Relaxed structures from a DFT study of a free-standing (110) film of 12 cation layers cut from tetragonal (P42/nmc) Hf0.5Zr0.5O2; indexed on a 3.6 × 3.6 × 5.2 Å cell, Hf and Zr in alternate planes, bare

They can include metastable forms, forms that only their symmetry keeps from distorting, and reference structures, such as a clean host or a free molecule. Many lattices were held, and may come from another functional. Learned potentials proposed many of the starting structures, and made any amorphous part.

A film (12 Hf, 48 O and 12 Zr atoms), relaxed in r2SCAN+rVV10:
72
Lattice="5.0625 0 0 0 5.1806 0 0 0 44.4" pbc="T T F"
O 1.066 2.165 7.024
O 3.606 4.583 7.211
Zr 2.333 0.893 7.889
Hf 4.892 3.365 8.135
O 1.105 4.795 8.749
O 3.771 1.823 9.035
O 1.263 2.085 9.622
O 3.951 4.237 9.908
Zr 0.169 0.58 10.516
Hf 2.713 2.934 10.836
O 1.402 4.43 11.45
O 3.797 1.415 11.786
O 1.27 1.728 12.198
O 3.65 3.863 12.53
Zr 2.319 0.154 13.167
Hf 4.874 2.541 13.49
O 1.198 3.975 14.278
O 3.742 1.039 14.443
O 1.178 1.341 14.735
O 3.902 3.549 15.069
Hf 2.502 2.365 15.905
Zr 0.036 5.045 15.918
O 1.376 3.61 17.024
O 3.895 1.476 17.083
O 1.334 1.01 17.255
O 4.054 4.139 17.489
Hf 0.076 2.546 18.459
Zr 2.614 5.14 18.495
O 3.927 1.004 19.688
O 1.332 4.036 19.663
O 1.376 1.492 19.754
O 3.909 3.524 19.855
Hf 2.614 2.499 21.041
Zr 0.082 5.093 20.986
O 1.366 0.95 22.25
O 3.887 1.469 22.29
O 1.357 3.557 22.281
O 3.896 4.084 22.304
Hf 0.078 2.527 23.523
Zr 2.611 5.108 23.573
O 1.351 1.492 24.738
O 3.871 3.535 24.763
O 3.84 0.996 24.897
O 1.374 4.033 24.888
Hf 2.603 2.509 26.101
Zr 0.071 5.098 26.072
O 1.392 0.994 27.203
O 3.821 4.026 27.22
O 3.85 1.427 27.497
O 1.357 3.596 27.493
Hf 0.063 2.523 28.633
Zr 2.598 5.107 28.633
O 1.333 1.353 29.695
O 3.862 3.685 29.708
O 3.807 1.106 30.138
O 1.386 3.93 30.131
Hf 2.586 2.512 31.16
Zr 0.057 5.099 31.22
O 1.333 1.21 32.201
O 3.859 3.799 32.21
O 3.844 1.212 32.788
O 1.322 3.76 32.768
Hf 0.072 2.509 33.761
Zr 2.603 5.086 33.766
O 1.133 1.021 34.707
O 3.671 3.583 34.712
O 3.504 0.803 35.595
O 0.985 3.411 35.568
Hf 2.087 1.952 36.45
Zr 4.622 4.537 36.494
O 0.878 0.701 37.376
O 3.386 3.26 37.372

A film (12 Hf, 48 O and 12 Zr atoms), relaxed in r2SCAN+rVV10:
72
Lattice="5.0625 0 0 0 5.1806 0 0 0 44.2" pbc="T T F"
O 4.261 1.761 7.015
O 1.709 4.306 7.027
Zr 3.021 0.488 7.893
Hf 0.497 3.056 7.958
O 4.153 4.241 8.781
O 1.598 1.59 8.855
O 4.001 1.478 9.671
O 1.45 3.982 9.689
Zr 0 5.144 10.593
Hf 2.527 2.518 10.665
O 1.311 1.192 11.636
O 3.805 3.889 11.603
O 3.801 1.288 12.177
O 1.295 3.752 12.183
Hf 0.02 2.523 13.177
Zr 2.547 5.11 13.219
O 1.299 1.373 14.279
O 3.779 3.657 14.268
O 3.763 1.07 14.685
O 1.314 3.958 14.684
Hf 2.541 2.514 15.755
Zr 0.01 5.106 15.759
O 1.325 1.025 16.891
O 3.755 4.004 16.887
O 3.795 1.454 17.155
O 1.285 3.575 17.155
Hf 0.01 2.514 18.321
Zr 2.54 5.104 18.276
O 1.283 1.461 19.51
O 3.795 3.565 19.509
O 3.778 0.958 19.631
O 1.3 4.068 19.63
Hf 2.539 2.513 20.812
Zr 0.007 5.103 20.854
O 1.272 0.984 22.1
O 3.803 1.503 22.1
O 1.271 3.523 22.099
O 3.803 4.042 22.1
Zr 2.537 5.103 23.346
Hf 0.006 2.513 23.388
O 3.828 0.958 24.57
O 1.244 4.068 24.569
O 1.261 1.46 24.689
O 3.812 3.565 24.69
Hf 2.535 2.513 25.879
Zr 0.004 5.103 25.924
O 3.812 1.454 27.045
O 1.259 3.574 27.044
O 1.22 1.024 27.309
O 3.853 4.004 27.313
Hf 0.005 2.514 28.445
Zr 2.535 5.106 28.441
O 3.844 1.069 29.515
O 1.232 3.957 29.515
O 1.246 1.371 29.921
O 3.83 3.656 29.932
Hf 2.527 2.52 31.022
Zr 0 5.107 30.981
O 3.81 1.289 32.023
O 1.251 3.75 32.016
O 1.238 1.192 32.564
O 3.805 3.89 32.597
Hf 0.024 2.52 33.534
Zr 2.551 5.147 33.608
O 3.612 1.481 34.53
O 1.099 3.984 34.511
O 0.952 1.592 35.344
O 3.458 4.245 35.419
Hf 2.051 3.059 36.243
Zr 4.591 0.491 36.308
O 3.35 1.764 37.185
O 0.84 4.309 37.173

A film (12 Hf, 48 O and 12 Zr atoms), relaxed in r2SCAN+rVV10:
72
Lattice="5.0625 0 0 0 5.1806 0 0 0 44.2" pbc="T T F"
O 1.656 0.774 7
O 4.209 3.332 7.004
Hf 0.447 2.025 7.926
Zr 2.973 4.609 7.881
O 4.092 0.875 8.777
O 1.545 3.487 8.811
O 1.398 1.099 9.671
O 3.921 3.658 9.666
Hf 2.458 2.585 10.621
Zr 4.991 5.161 10.607
O 3.748 1.282 11.586
O 1.207 3.84 11.611
O 1.201 1.292 12.178
O 3.731 3.869 12.171
Hf 5.011 2.592 13.222
Zr 2.476 5.179 13.156
O 3.788 1.185 14.24
O 1.152 4.004 14.248
O 1.201 1.427 14.685
O 3.738 3.764 14.679
Zr 5.001 0.003 15.75
Hf 2.472 2.596 15.747
O 3.753 1.504 16.883
O 1.181 3.674 16.886
O 1.15 1.073 17.175
O 3.781 4.103 17.17
Hf 4.999 2.589 18.28
Zr 2.467 5.179 18.311
O 3.765 1.071 19.489
O 1.17 4.107 19.491
O 1.195 1.568 19.632
O 3.738 3.611 19.63
Zr 4.998 0 20.807
Hf 2.466 2.591 20.86
O 1.2 1.025 22.103
O 3.733 1.544 22.097
O 1.201 3.635 22.099
O 3.733 4.154 22.101
Hf 4.997 2.589 23.34
Zr 2.467 0 23.393
O 1.207 1.571 24.573
O 3.728 3.611 24.572
O 3.703 1.072 24.704
O 1.234 4.11 24.708
Zr 4.999 0.002 25.888
Hf 2.467 2.593 25.92
O 1.252 1.074 27.031
O 3.683 4.111 27.029
O 3.715 1.51 27.309
O 1.223 3.675 27.314
Zr 2.468 0.002 28.45
Hf 5 2.59 28.451
O 1.211 1.43 29.519
O 3.733 3.758 29.517
O 3.684 1.185 29.947
O 1.256 4.011 29.961
Zr 5.008 0.013 31.046
Hf 2.484 2.595 30.973
O 1.175 1.351 32.027
O 3.706 3.924 32.022
O 3.712 1.381 32.582
O 1.186 3.946 32.621
Zr 2.437 0.061 33.593
Hf 4.964 2.634 33.577
O 1.369 1.566 34.532
O 3.909 4.124 34.528
O 4.055 1.736 35.387
O 1.544 4.352 35.427
Zr 0.424 0.618 36.318
Hf 2.961 3.201 36.274
O 1.661 1.893 37.196
O 4.172 4.451 37.2

A film (12 Hf, 48 O and 12 Zr atoms), relaxed in r2SCAN+rVV10:
72
Lattice="5.0625 0 0 0 5.1806 0 0 0 45.1" pbc="T T F"
O 1.242 3.282 6.99
O 3.771 0.498 7.197
Zr 2.51 2.009 7.852
Hf 0.008 4.469 8.111
O 1.265 0.745 8.689
O 3.956 2.914 9.01
O 1.449 3.206 9.596
O 4.164 0.132 9.91
Zr 0.352 1.693 10.477
Hf 2.896 4.035 10.818
O 1.639 0.401 11.347
O 3.964 2.488 11.764
O 1.426 2.839 12.201
O 3.781 4.912 12.562
Zr 2.493 1.27 13.127
Hf 5.016 3.601 13.483
O 1.241 5.135 14.042
O 3.931 2.082 14.429
O 1.401 2.414 14.849
O 4.097 4.524 15.17
Zr 0.351 0.825 15.803
Hf 2.882 3.2 16.113
O 1.566 4.688 16.805
O 4.013 1.743 17.036
O 1.477 2 17.524
O 3.899 4.245 17.7
Zr 2.597 0.427 18.514
Hf 0.04 2.949 18.68
O 3.657 1.856 19.54
O 1.36 4.299 19.6
O 1.168 1.721 20.239
O 3.866 4.375 20.175
Hf 2.611 3.05 21.061
Zr 0.077 0.321 21.324
O 3.812 1.736 22.032
O 1.135 3.907 22.297
O 3.664 4.203 22.729
O 1.025 1.2 23.061
Hf 4.776 2.72 23.666
Zr 2.255 5.051 24.022
O 3.544 1.399 24.586
O 1.198 3.453 24.985
O 3.74 3.833 25.333
O 1.402 0.719 25.802
Hf 2.659 2.296 26.295
Zr 0.118 4.594 26.689
O 3.928 0.992 27.185
O 1.184 2.995 27.649
O 3.697 3.405 27.965
O 0.934 0.246 28.487
Hf 4.773 1.851 28.936
Zr 2.248 4.135 29.341
O 3.483 0.557 29.81
O 1.178 2.541 30.295
O 3.732 2.96 30.618
O 1.447 4.968 31.145
Hf 2.659 1.397 31.584
Zr 0.127 3.684 31.989
O 3.955 0.114 32.46
O 1.203 2.107 32.92
O 3.713 2.51 33.303
O 0.931 4.529 33.79
Hf 4.776 0.939 34.255
Zr 2.255 3.253 34.627
O 3.47 4.863 35.135
O 1.15 1.739 35.514
O 3.711 2.066 36.065
O 1.364 4.192 36.423
Hf 2.602 0.495 36.966
Zr 0.109 2.936 37.245
O 3.921 4.474 37.866
O 1.385 1.672 38.11
